Relaxed structures from a DFT study of these cases:
- an O vacancy near the interface of amorphous Al2O3 on amorphous InGaZn4O7
- an O vacancy with added H near the interface of amorphous Al2O3 on amorphous InGaZn4O7

They can include metastable forms and reference structures, such as a clean host or a free molecule. Learned potentials proposed many of the starting structures, and made any amorphous part.

A periodic cell (Al52Ga11HIn11O154Zn44, charge +2, net moment 1 μB), relaxed in r2SCAN:
273
Lattice="11 0 0 0 11 0 0 0 25.5228" pbc="T T T"
O 5.711 3.978 0.162
O 8.514 7.671 0.162
Zn 0.528 1.319 0.256
Zn 4.992 8.645 0.315
Zn 2.182 6.964 0.424
Zn 10.486 7.848 0.426
Al 10.566 4.425 0.515
Ga 6.667 0.527 0.554
O 8.793 4.04 0.561
In 7.409 5.777 0.564
O 7.153 9.806 0.574
O 3.151 8.869 0.773
O 5.916 7.274 1.318
O 3.054 5.602 1.393
O 3.939 1.805 1.662
O 10.478 1.494 1.923
Zn 8.77 2.486 1.934
O 6.968 1.562 2.074
O 0.93 7.52 2.075
In 7.727 8.342 2.107
In 5.493 3.142 2.279
O 0.014 4.397 2.261
Zn 4.49 6.534 2.389
O 8.146 6.224 2.519
Zn 1.474 5.625 2.629
Zn 2.421 8.873 2.646
Zn 10.773 10.768 2.794
O 9.595 9.19 2.906
O 1.722 10.645 2.982
Ga 3.081 0.9 3.079
Zn 0.422 2.699 3.292
O 4.912 4.875 3.299
Zn 10.688 7.709 3.637
O 3.848 7.913 3.632
O 7.014 9.611 3.574
In 9.002 4.723 3.726
O 2.272 2.403 3.844
O 4.497 10.995 3.796
Zn 6.386 0.675 3.871
O 5.562 2.525 4.366
Zn 5.35 8.953 4.43
O 2.062 5.468 4.492
Ga 8.679 9.975 4.559
O 10.309 0.095 4.752
O 10.319 3.288 4.848
In 3.461 3.822 4.797
Zn 5.843 5.726 4.792
O 10.034 6.249 4.885
O 1.014 8.36 4.94
Zn 2.708 7.305 5.128
O 7.734 0.419 5.327
O 7.644 5.012 5.375
Zn 0.998 10.302 5.361
O 6.398 7.389 5.522
Zn 4.342 0.485 5.699
O 8.999 8.582 5.708
In 0.463 4.836 5.771
Zn 9.499 1.555 5.914
Ga 8.156 6.868 5.927
O 4.76 4.68 6.101
O 2.494 0.239 6.18
In 6.515 3.235 6.222
O 5.165 9.763 6.18
O 1.965 3.591 6.661
In 10.764 7.944 6.696
O 3.342 7.753 6.876
Zn 6.718 10.826 6.919
O 5.429 1.464 7.009
Zn 1.613 1.663 7.049
O 8.232 2.396 7.166
Zn 5.432 8.177 7.254
O 0.642 6.16 7.429
O 0.791 9.557 7.431
Zn 2.862 9.606 7.438
O 10.782 1.5 7.567
O 8.869 6.949 7.713
Zn 4.753 5.128 7.991
O 6.295 4.017 8.245
Zn 2.421 6.793 8.241
O 6.819 9.605 8.412
Zn 9.758 2.865 8.53
Ga 2.054 3.844 8.539
O 5.678 6.763 8.526
Zn 4.298 1.193 8.57
Zn 0.09 10.883 8.655
Zn 7.057 2.333 8.819
O 2.627 2.125 8.904
Zn 7.337 5.604 8.902
O 3.904 10.309 8.919
Zn 10.3 5.72 8.965
O 3.187 5.141 9.137
In 8.399 8.518 9.213
O 8.848 4.468 9.32
O 0.461 4.017 9.405
O 9.578 10.16 9.696
O 2.354 7.764 9.84
O 5.737 1.387 9.935
O 8.632 2.045 10.077
Zn 5.733 10.224 10.06
O 10.446 7.176 10.235
O 1.206 10.987 10.259
O 7.564 7.053 10.425
Zn 5.559 7.284 10.391
In 2.881 9.622 10.69
Ga 8.602 0.375 10.825
In 2.179 1.712 10.994
Ga 8.465 3.681 11.104
Ga 1.087 7.287 11.054
Zn 3.487 5.131 11.224
O 4.794 8.842 11.237
O 6.637 3.916 11.312
O 7.241 10.302 11.299
Ga 5.441 2.485 11.374
Zn 0.45 4.398 11.378
Zn 10.835 10.019 11.427
O 3.742 3.21 11.552
Zn 9.008 6.946 11.748
O 3.522 0.325 11.798
O 9.645 4.948 11.822
O 4.96 6.151 11.933
O 1.72 5.79 12.037
O 1.218 8.826 12.055
O 9.785 0.416 12.221
O 0.737 2.659 12.158
Zn 6.49 5.307 12.743
O 9.416 8.637 12.662
O 8.457 2.65 12.862
Zn 4.737 7.847 12.972
Zn 7.765 9.585 13.012
O 5.653 1.617 13.097
Ga 10.187 1.994 13.139
Al 4.137 0.542 13.405
O 8.016 6.223 13.591
Zn 0.027 8.594 13.698
Zn 9.692 5.29 13.777
O 3.017 7.535 13.88
Zn 4.273 3.293 13.977
Al 2.003 6.084 14.021
Ga 7.097 2.435 14.077
O 6.341 8.316 14.095
Zn 1.564 2.678 14.158
O 2.673 4.427 14.244
O 0.231 6.669 14.233
O 3.197 1.673 14.268
O 6.146 4.076 14.294
O 4.224 9.986 14.314
O 0.2 1.257 14.44
O 10.515 3.71 14.364
O 7.199 10.64 14.579
Al 7.582 7.312 14.936
Al 2.858 8.929 14.935
O 1.237 9.633 14.858
Al 5.782 9.761 15.221
Al 0.36 0.005 15.576
O 7.768 1.898 15.725
O 9.039 7.812 15.842
Al 8.125 0.197 15.937
O 9.697 10.417 15.937
Al 5.85 4.76 16.015
O 4.329 5.702 15.991
O 1.826 6.032 16.026
O 4.536 3.252 16.121
Al 10.698 3.747 16.085
Al 2.941 4.418 16.143
Al 0.17 6.703 16.06
O 6.855 6.348 16.212
O 1.433 3.269 16.318
O 5.271 0.172 16.538
O 10.049 5.402 16.523
O 3.176 8.422 16.589
O 6.365 8.928 16.679
O 7.326 4.132 16.954
Al 9.717 8.969 16.957
O 0.844 0.536 17.108
Al 4.757 1.794 17.074
O 0.311 8.188 17.082
O 9.789 2.822 17.217
Al 8.424 5.443 17.385
Al 3.449 6.512 17.357
Al 7.875 2.508 17.496
Al 1.518 2.014 17.598
O 7.709 0.085 17.699
Al 6.355 7.5 17.763
Al 1.908 8.667 17.823
O 3.061 4.715 17.931
Al 6.044 10.282 17.946
O 3.213 1.578 17.959
O 6.097 2.323 18.183
O 4.973 6.585 18.404
O 7.735 6.665 18.508
O 2.394 7.207 18.629
O 9.459 9.474 18.653
O 2.21 10.043 18.851
O 0.948 2.913 19.049
Al 10.086 3.127 19.021
O 9.123 4.633 18.996
O 5.918 8.853 19.05
O 8.713 1.949 19.14
Al 8.899 0.171 19.212
O 5.054 0.16 19.313
Al 3.298 0.37 19.251
Al 2.559 4.229 19.503
Al 5.706 3.085 19.704
O 6.41 4.692 19.985
Al 8.136 5.705 20.002
Al 5.162 5.937 20.031
Al 9.987 8.537 20.039
O 3.916 3.079 20.12
O 1.14 5.295 20.052
O 10.681 0.303 20.244
O 0.71 8.429 20.16
Al 1.986 6.994 20.334
O 9.31 7.03 20.417
Al 1.177 10.158 20.421
Al 4.976 8.647 20.537
O 7.721 10.782 20.531
O 3.565 5.554 20.641
Al 6.066 0.325 20.826
O 2.446 0.423 20.816
O 3.262 8.318 20.998
O 10.262 3.167 21.149
O 5.893 2.058 21.161
O 5.814 7.166 21.155
Al 0.659 4.357 21.407
O 9.543 9.201 21.63
O 5.248 9.978 21.645
Al 10.723 1.413 21.659
O 8.321 5.496 21.832
Al 4.223 2.615 21.863
O 2.219 3.733 22.062
O 1.804 6.605 22.151
Al 9.009 7.23 22.159
Al 8.364 10.402 22.192
Al 9.162 4.128 22.407
O 0.928 10.083 22.386
O 9.2 1.083 22.455
Al 3.277 5.341 22.518
Al 2.318 0.311 22.61
O 3.934 1.137 22.829
O 4.739 4.063 22.831
Al 2.926 8.037 22.773
O 1.035 1.653 22.897
O 10.78 4.806 22.904
O 7.63 7.96 22.948
O 6.803 0.273 22.971
Al 5.963 7.25 23.028
O 7.705 3.373 23.244
O 4.2 6.825 23.179
O 10.401 7.471 23.253
Al 7.838 1.62 23.376
Al 10.58 9.29 23.356
Al 5.049 10.539 23.38
O 3.239 9.793 23.503
Al 0.738 6.303 23.69
Al 1.624 3.263 23.819
Al 6.156 4.237 23.885
O 8.944 9.952 23.882
O 2.227 5.08 24.101
O 6.577 5.898 24.106
O 5.777 8.878 24.099
O 1.873 7.803 24.265
Al 7.7 8.882 24.557
O 3.046 2.773 24.78
Al 2.059 9.549 25.006
O 5.081 0.412 25.1
O 7.95 1.609 25.145
O 0.341 3.126 25.109
O 0.244 9.495 25.099
O 2.134 0.333 25.384
H 8.086 2.562 25.404
O 0.074 6 25.409
Al 3.602 1.32 25.508
Zn 3.627 4.443 25.499

A periodic cell (Al52Ga11HIn11O154Zn44, charge +2, net moment 1 μB), relaxed in r2SCAN:
273
Lattice="11 0 0 0 11 0 0 0 25.5228" pbc="T T T"
Al 3.613 1.318 0.003
Zn 0.547 1.3 0.228
O 5.747 4.003 0.189
O 8.514 7.665 0.183
Zn 5.027 8.743 0.34
O 8.892 4.187 0.38
Zn 2.2 6.994 0.43
Zn 10.487 7.873 0.433
Al 10.712 4.478 0.494
Ga 6.663 0.479 0.564
In 7.27 5.837 0.566
O 7.038 9.717 0.607
O 3.155 8.883 0.77
O 5.859 7.289 1.341
O 3.03 5.599 1.396
Zn 8.71 2.22 1.54
O 3.918 1.81 1.678
O 10.496 1.475 1.878
O 6.894 1.491 2.132
O 0.919 7.533 2.088
In 7.717 8.313 2.136
O 10.996 4.407 2.242
In 5.5 3.115 2.318
Zn 4.455 6.521 2.413
O 8.093 6.155 2.483
Zn 1.459 5.645 2.646
Zn 2.422 8.88 2.645
Zn 10.761 10.758 2.791
O 9.579 9.178 2.904
O 1.705 10.639 2.988
Ga 3.061 0.901 3.094
Zn 0.38 2.685 3.264
O 4.892 4.859 3.309
O 3.822 7.903 3.647
O 7.003 9.574 3.603
In 8.947 4.659 3.702
Zn 10.671 7.702 3.655
O 2.229 2.399 3.841
O 4.468 10.968 3.8
Zn 6.359 0.638 3.891
O 5.48 2.498 4.411
Zn 5.326 8.935 4.446
O 2.034 5.46 4.498
Ga 8.667 9.964 4.571
O 10.293 0.087 4.745
O 10.282 3.273 4.818
In 3.434 3.805 4.804
Zn 5.817 5.714 4.809
O 9.975 6.221 4.856
O 0.989 8.345 4.96
Zn 2.682 7.293 5.142
O 7.714 0.403 5.34
O 7.614 4.974 5.367
Zn 0.987 10.295 5.361
O 6.403 7.37 5.53
Zn 4.337 0.49 5.702
O 9.001 8.568 5.71
In 0.421 4.824 5.757
Zn 9.476 1.546 5.91
Ga 8.167 6.837 5.91
O 4.726 4.678 6.113
O 2.486 0.236 6.173
In 6.484 3.223 6.234
O 5.141 9.752 6.192
O 1.928 3.583 6.655
In 10.753 7.95 6.725
O 3.336 7.743 6.881
Zn 6.701 10.809 6.931
O 5.425 1.445 7.031
Zn 1.597 1.653 7.042
O 8.219 2.394 7.165
Zn 5.433 8.16 7.257
O 0.625 6.148 7.417
O 0.793 9.561 7.437
Zn 2.872 9.603 7.432
O 10.765 1.493 7.561
O 8.865 6.934 7.708
Zn 4.733 5.12 8.002
Zn 2.406 6.784 8.24
O 6.272 4.003 8.255
O 6.807 9.584 8.417
Zn 9.745 2.859 8.527
Ga 2.032 3.839 8.531
O 5.667 6.749 8.534
Zn 4.286 1.189 8.584
Zn 0.085 10.884 8.659
Zn 7.047 2.32 8.82
O 2.612 2.122 8.898
Zn 7.319 5.591 8.907
O 3.897 10.305 8.926
Zn 10.284 5.712 8.961
O 3.163 5.133 9.14
In 8.395 8.505 9.215
O 8.833 4.461 9.32
O 0.442 4.01 9.403
O 9.571 10.152 9.694
O 2.345 7.761 9.835
O 5.73 1.379 9.944
O 8.625 2.039 10.078
Zn 5.726 10.217 10.065
O 10.439 7.173 10.227
O 1.2 10.984 10.262
O 7.558 7.045 10.43
Zn 5.552 7.28 10.395
In 2.874 9.616 10.693
Ga 8.598 0.369 10.824
In 2.177 1.709 10.991
Ga 1.08 7.283 11.049
Ga 8.462 3.676 11.104
Zn 3.482 5.125 11.226
O 4.787 8.837 11.24
O 6.636 3.913 11.317
O 7.238 10.295 11.299
Ga 5.44 2.484 11.376
Zn 0.446 4.394 11.375
Zn 10.83 10.013 11.425
O 3.739 3.205 11.548
Zn 9.005 6.943 11.748
O 3.515 0.321 11.803
O 9.642 4.947 11.818
O 4.957 6.145 11.938
O 1.715 5.788 12.035
O 1.214 8.82 12.052
O 9.781 0.411 12.221
O 0.737 2.656 12.156
Zn 6.492 5.307 12.745
O 9.419 8.634 12.662
O 8.462 2.65 12.863
Zn 4.743 7.843 12.975
Zn 7.769 9.584 13.012
O 5.653 1.618 13.101
Ga 10.191 1.989 13.136
Al 4.137 0.544 13.407
O 8.021 6.223 13.593
Zn 0.031 8.596 13.698
Zn 9.697 5.289 13.774
O 3.019 7.538 13.876
Zn 4.281 3.293 13.983
Al 2.006 6.086 14.015
Ga 7.103 2.434 14.078
O 6.348 8.317 14.096
Zn 1.569 2.682 14.152
O 2.683 4.432 14.239
O 0.234 6.672 14.23
O 3.201 1.675 14.275
O 6.157 4.076 14.296
O 4.231 9.988 14.315
O 0.203 1.257 14.44
O 10.529 3.715 14.36
O 7.211 10.641 14.579
Al 7.592 7.315 14.938
Al 2.865 8.931 14.931
O 1.244 9.635 14.857
Al 5.791 9.765 15.219
Al 0.366 0.006 15.577
O 7.78 1.898 15.724
O 9.048 7.815 15.85
Al 8.136 0.196 15.938
O 9.707 10.416 15.948
Al 5.863 4.765 16.015
O 4.341 5.709 15.987
O 1.834 6.039 16.019
O 4.546 3.259 16.121
Al 10.714 3.752 16.08
Al 2.952 4.429 16.138
Al 0.177 6.71 16.056
O 6.867 6.352 16.214
O 1.448 3.275 16.313
O 5.287 0.174 16.535
O 10.063 5.405 16.521
O 3.186 8.427 16.586
O 6.378 8.932 16.677
O 7.342 4.136 16.956
Al 9.723 8.97 16.973
O 0.855 0.542 17.106
Al 4.769 1.795 17.067
O 0.319 8.192 17.083
O 9.806 2.827 17.21
Al 8.444 5.445 17.385
Al 3.462 6.524 17.352
Al 7.891 2.511 17.492
Al 1.535 2.019 17.59
O 7.727 0.088 17.703
Al 6.38 7.506 17.762
Al 1.915 8.672 17.815
O 3.074 4.729 17.925
Al 6.063 10.286 17.943
O 3.227 1.574 17.952
O 6.11 2.324 18.174
O 4.986 6.607 18.398
O 7.76 6.668 18.507
O 2.402 7.215 18.626
O 9.469 9.471 18.673
O 2.208 10.044 18.849
O 0.969 2.924 19.039
Al 10.107 3.127 19.014
O 9.148 4.638 18.999
O 8.73 1.958 19.132
O 5.963 8.863 19.054
Al 8.923 0.181 19.219
Al 3.307 0.366 19.245
O 5.064 0.156 19.311
Al 2.568 4.236 19.493
Al 5.713 3.103 19.682
O 6.419 4.708 19.966
Al 8.143 5.697 20.002
Al 5.175 5.958 20.023
O 3.925 3.09 20.104
O 1.153 5.3 20.053
Al 9.979 8.543 20.079
O 10.691 0.316 20.248
O 0.709 8.429 20.181
Al 2 7.004 20.33
Al 1.181 10.162 20.421
O 9.289 7.038 20.456
Al 5.017 8.671 20.54
O 7.75 10.829 20.55
O 3.583 5.563 20.634
O 2.458 0.425 20.81
Al 6.091 0.36 20.812
O 3.297 8.335 20.991
O 5.91 2.084 21.135
O 10.296 3.146 21.152
O 5.839 7.177 21.152
Al 0.68 4.355 21.405
O 5.31 10.002 21.647
Al 10.76 1.395 21.687
O 9.546 9.243 21.653
Al 4.253 2.615 21.843
O 8.33 5.426 21.83
O 2.246 3.738 22.05
O 1.831 6.614 22.142
Al 9.013 7.16 22.198
Al 8.374 10.458 22.214
Al 9.197 4.07 22.398
O 0.929 10.112 22.386
O 9.262 1.097 22.546
Al 3.304 5.34 22.506
Al 2.352 0.311 22.605
O 3.966 1.141 22.809
O 4.773 4.051 22.823
Al 2.962 8.046 22.763
O 1.081 1.661 22.908
O 10.797 4.806 22.902
O 6.843 0.329 23.025
Al 5.97 7.243 23.023
O 7.654 7.898 22.985
O 4.217 6.817 23.165
O 10.421 7.468 23.247
Al 10.571 9.295 23.341
O 7.815 3.339 23.41
Al 5.086 10.564 23.376
O 3.259 9.804 23.483
Al 7.97 1.554 23.634
Al 0.783 6.325 23.672
Al 1.677 3.259 23.805
Al 6.174 4.198 23.896
O 8.926 9.938 23.905
O 2.26 5.077 24.087
O 6.57 5.87 24.088
O 5.783 8.871 24.072
O 1.907 7.815 24.249
Al 7.69 8.859 24.564
O 3.094 2.777 24.779
Al 2.075 9.552 24.986
O 5.068 0.385 25.112
O 0.386 3.135 25.1
H 8.626 3.735 25.079
O 0.255 9.499 25.082
O 2.15 0.334 25.361
O 8.049 1.46 25.351
O 0.166 6.051 25.404
Zn 3.638 4.452 25.513

A periodic cell (Al52Ga11HIn11O154Zn44, charge +1), relaxed in r2SCAN:
273
Lattice="11 0 0 0 11 0 0 0 25.5228" pbc="T T T"
Al 3.602 1.323 0.014
O 8.538 7.689 0.148
O 5.698 3.957 0.157
Zn 0.513 1.337 0.296
Zn 4.998 8.64 0.321
Zn 2.178 6.954 0.418
Zn 10.499 7.844 0.442
O 8.817 4.076 0.456
Al 10.586 4.414 0.487
Ga 6.673 0.53 0.552
In 7.48 5.785 0.571
O 7.149 9.803 0.568
O 3.152 8.873 0.776
O 5.932 7.27 1.307
O 3.086 5.614 1.382
O 3.926 1.829 1.681
O 10.439 1.5 1.927
O 6.924 1.522 2.085
Zn 8.72 2.599 2.113
O 0.92 7.516 2.071
In 7.731 8.35 2.114
O 0.121 4.353 2.188
In 5.529 3.144 2.308
Zn 4.519 6.528 2.388
O 8.201 6.288 2.527
Zn 1.495 5.608 2.611
Zn 2.404 8.862 2.646
Zn 10.742 10.793 2.799
O 9.593 9.194 2.929
O 1.706 10.633 3.027
Ga 3.067 0.904 3.087
Zn 0.386 2.722 3.295
O 4.92 4.875 3.325
Zn 10.64 7.649 3.62
O 3.843 7.903 3.628
O 7.007 9.607 3.59
In 8.828 4.613 3.746
Zn 6.385 0.645 3.848
O 4.486 10.97 3.777
O 2.247 2.388 3.867
O 5.467 2.493 4.415
Zn 5.322 8.973 4.43
O 2.049 5.465 4.489
Ga 8.682 9.974 4.576
O 10.306 0.087 4.775
In 3.45 3.812 4.793
Zn 5.803 5.756 4.841
O 10.362 3.26 4.919
O 9.949 6.222 4.887
O 0.994 8.337 4.915
Zn 2.696 7.287 5.117
O 7.716 0.418 5.33
Zn 1.036 10.297 5.293
O 7.588 5.018 5.453
O 6.411 7.418 5.529
Zn 4.359 0.549 5.665
In 0.436 4.845 5.757
O 8.99 8.602 5.758
Zn 9.505 1.578 5.902
Ga 8.178 6.857 5.914
O 4.726 4.687 6.121
O 2.506 0.264 6.154
In 6.487 3.235 6.233
O 5.1 9.776 6.193
O 1.961 3.602 6.669
In 10.779 7.97 6.682
O 3.347 7.732 6.865
Zn 6.696 10.816 6.905
O 5.432 1.461 7.041
Zn 1.578 1.682 6.98
O 8.22 2.394 7.167
Zn 5.441 8.165 7.235
O 0.634 6.175 7.418
O 0.842 9.552 7.426
Zn 2.93 9.622 7.373
O 10.78 1.495 7.584
O 8.858 6.931 7.727
Zn 4.737 5.127 8.006
Zn 2.41 6.802 8.236
O 6.274 4.008 8.268
O 6.804 9.599 8.402
Zn 9.742 2.864 8.517
Ga 2.043 3.837 8.536
O 5.675 6.76 8.528
Zn 4.275 1.191 8.573
Zn 0.114 10.87 8.637
Zn 7.04 2.311 8.806
O 2.618 2.126 8.925
Zn 7.337 5.602 8.873
Zn 10.291 5.725 8.944
O 3.904 10.305 8.922
O 3.17 5.137 9.151
In 8.389 8.511 9.184
O 8.842 4.466 9.321
O 0.451 4.026 9.403
O 9.581 10.145 9.679
O 5.724 1.379 9.943
O 2.376 7.739 9.858
O 8.621 2.038 10.073
Zn 5.728 10.222 10.051
O 10.458 7.158 10.244
O 1.203 10.974 10.264
O 7.565 7.058 10.424
Zn 5.561 7.285 10.389
In 2.878 9.615 10.677
Ga 8.607 0.363 10.805
In 2.174 1.705 10.994
Ga 8.46 3.677 11.092
Ga 1.096 7.273 11.06
Zn 3.487 5.127 11.212
O 4.793 8.842 11.239
O 6.636 3.906 11.326
O 7.241 10.3 11.289
Ga 5.442 2.478 11.376
Zn 0.442 4.396 11.365
Zn 10.83 9.999 11.409
O 3.748 3.209 11.589
Zn 9.011 6.943 11.734
O 3.51 0.317 11.805
O 9.637 4.94 11.824
O 4.959 6.148 11.933
O 1.719 5.777 12.049
O 1.216 8.815 12.057
O 9.785 0.404 12.207
O 0.733 2.657 12.156
Zn 6.491 5.306 12.74
O 9.412 8.63 12.666
O 8.459 2.643 12.864
Zn 4.733 7.843 12.966
Zn 7.761 9.584 13.002
O 5.65 1.606 13.104
Ga 10.185 1.981 13.125
Al 4.13 0.539 13.409
O 8.015 6.219 13.594
Zn 0.027 8.591 13.694
Zn 9.689 5.283 13.774
Zn 4.264 3.293 13.949
O 3.016 7.529 13.881
Al 2.001 6.077 14.015
Ga 7.095 2.432 14.074
O 6.337 8.313 14.095
Zn 1.558 2.678 14.156
O 2.671 4.423 14.249
O 0.231 6.667 14.235
O 3.191 1.671 14.274
O 6.143 4.071 14.29
O 4.222 9.984 14.318
O 0.195 1.251 14.434
O 10.523 3.712 14.367
O 7.202 10.633 14.578
Al 7.579 7.31 14.934
Al 2.858 8.924 14.934
O 1.238 9.63 14.858
Al 5.783 9.758 15.22
Al 0.361 0.004 15.573
O 7.769 1.894 15.723
O 9.032 7.814 15.844
Al 8.126 0.193 15.936
O 9.699 10.415 15.936
Al 5.849 4.755 16.009
O 4.329 5.698 15.99
O 1.828 6.028 16.029
O 4.537 3.25 16.117
Al 10.702 3.748 16.088
Al 2.945 4.412 16.143
Al 0.175 6.699 16.06
O 6.85 6.347 16.209
O 1.435 3.267 16.32
O 5.274 0.17 16.538
O 10.051 5.403 16.526
O 3.175 8.417 16.588
O 6.363 8.926 16.679
O 7.33 4.131 16.947
Al 9.717 8.967 16.956
O 0.844 0.54 17.103
Al 4.759 1.793 17.07
O 0.31 8.184 17.079
O 9.789 2.824 17.217
Al 8.427 5.441 17.386
Al 3.449 6.505 17.357
Al 7.88 2.508 17.492
Al 1.521 2.014 17.601
O 7.713 0.081 17.697
Al 6.355 7.497 17.761
Al 1.908 8.661 17.823
O 3.063 4.71 17.932
Al 6.048 10.281 17.949
O 3.216 1.574 17.956
O 6.101 2.323 18.175
O 4.975 6.581 18.401
O 7.737 6.665 18.504
O 2.397 7.202 18.627
O 9.462 9.474 18.65
O 2.211 10.041 18.839
O 0.947 2.91 19.048
Al 10.086 3.127 19.028
O 9.124 4.634 18.993
O 5.92 8.85 19.049
O 8.712 1.949 19.135
Al 8.904 0.172 19.214
Al 3.306 0.362 19.246
O 5.061 0.159 19.315
Al 2.568 4.234 19.512
Al 5.714 3.086 19.696
O 6.416 4.694 19.974
O 1.143 5.297 20.047
Al 8.138 5.707 20.003
Al 5.168 5.938 20.031
Al 9.989 8.538 20.039
O 3.926 3.083 20.115
O 0.713 8.429 20.147
O 10.681 0.307 20.235
Al 1.992 6.994 20.335
O 9.312 7.033 20.412
Al 1.177 10.158 20.417
Al 4.986 8.646 20.543
O 7.724 10.785 20.529
O 3.569 5.557 20.636
Al 6.072 0.329 20.838
O 2.45 0.417 20.802
O 3.269 8.322 20.994
O 5.907 2.065 21.148
O 10.264 3.171 21.145
O 5.824 7.163 21.153
Al 0.659 4.364 21.405
O 9.545 9.208 21.622
O 5.258 9.976 21.648
Al 10.729 1.417 21.656
O 8.323 5.5 21.829
Al 4.245 2.62 21.86
O 2.223 3.74 22.047
O 1.812 6.609 22.147
Al 9.013 7.232 22.158
Al 8.37 10.411 22.192
Al 9.16 4.135 22.421
O 0.932 10.081 22.37
O 9.207 1.088 22.455
Al 3.286 5.34 22.523
Al 2.33 0.31 22.595
O 3.949 1.133 22.798
O 4.753 4.07 22.824
Al 2.933 8.043 22.774
O 1.055 1.648 22.87
O 10.778 4.824 22.891
O 7.634 7.964 22.945
O 6.809 0.285 22.965
Al 5.971 7.247 23.038
O 7.701 3.372 23.229
O 4.207 6.829 23.17
O 10.412 7.476 23.236
Al 7.852 1.627 23.395
Al 10.588 9.291 23.357
Al 5.053 10.544 23.387
O 3.237 9.806 23.501
Al 0.747 6.307 23.685
Al 1.645 3.25 23.809
Al 6.162 4.237 23.907
O 8.948 9.956 23.875
O 2.241 5.073 24.091
O 6.585 5.901 24.114
O 5.776 8.88 24.095
O 1.886 7.808 24.259
Al 7.708 8.886 24.559
O 3.067 2.761 24.762
Al 2.063 9.557 25.015
O 5.075 0.414 25.099
O 0.347 3.113 25.063
O 0.25 9.491 25.09
O 7.952 1.615 25.155
O 2.128 0.34 25.413
H 8.156 2.553 25.447
O 0.102 6.006 25.395
Zn 3.645 4.427 25.509
